Crystal record: LuScFe4C4 (F222)

LuScFe4C4 was derived from ScMn2C2 (Fddd; itself a constructed crystal) by replacing 50% of the Sc by Lu in an ordered pattern, then replacing Mn by Fe.

Method
Structure relaxed by r2SCAN in our DFT code. Relaxed separately: the hybrid HSE06 (our DFT code), PBEsol (our DFT code) and the machine-learned potential MACE-MPA-0.

Computing times, on virtual CPUs of a shared AMD EPYC server
Method | k-points | One run
r2SCAN (our DFT code) | 8×8×8 | 2.3 min on 1 CPU
r2SCAN (VASP) | 8×8×8 | not given
PBEsol (our DFT code) | 8×8×8 | 84 s on 1 CPU
r2SCAN (our DFT code, second run) | 8×8×8 | 85 s on 1 CPU
HSE06 (our DFT code) | 8×8×8 | 2.7 min on 8 CPUs
MACE-MPA-0 | n/a | under 1 s on 1 CPU
PBEsol+DMFT (w2dynamics) | 8×8×8 | not given
One run is the wall time to compute the 10-atom cell from scratch, at fixed geometry with those k-points, plus any analysis of its bands, orbitals and charges, which differs between methods. DMFT's k-points and times are for primitive cells, which can have fewer atoms, and one run covers its bands and all the iterations of its loop.

The properties listed below are for a state with no moment on Fe. The formation energy's elemental references include diamond-cubic C. HSE06 tends to make a metal's bands too wide and its moments too large, so a GGA is often nearer to measurement. The density of states is a broadened average over interpolated bands, and can be 20% or more from the value at the Fermi level itself.

Structure
The crystal is orthorhombic (F222). Its primitive cell in POSCAR format:
LuScFe4C4
1.0
3.2312 -2.4727 4.331
-1.8132 -2.3694 4.331
1.418 -4.842 0
C Lu Sc Fe
4 1 1 4
Direct
0.0574 0.4426 0.0574
0.1963 0.8037 0.1963
0.4426 0.0574 0.4426
0.8037 0.1963 0.8037
0.75 0.75 0.75
0.5 0.5 0.5
0.113 0.113 0.387
0.1356 0.1356 0.8644
0.387 0.387 0.113
0.8644 0.8644 0.1356

Stability
At 0 K, MACE-MPA-0 finds it unstable, with imaginary vibration at the zone centre (down to 31i cm⁻¹).

Properties
Property | r2SCAN | HSE06 | PBEsol | MACE-MPA-0
Formation energy (eV/atom) | −0.180 | 0.258 | −0.385 | −0.324
Volume per atom (Å³) | 10.52 | 10.33 | 10.38 | 10.64
Density of states within 0.4 eV of E_F (states/eV per atom) | 0.57 | 0.42 | 0.58 | n/a

It has no band gap in r2SCAN, and the states at the Fermi level are mainly Fe d. It has none in HSE06 either. Dynamical mean-field theory (PBEsol+DMFT in w2dynamics; U = 6.6 eV and J = 0.82 eV on Fe d; no 4f states) describes the paramagnet at 600 K. Such results depend on U and J. The paramagnet is a Fermi liquid. It has a mass enhancement of 1.2 and no large unscreened d moment.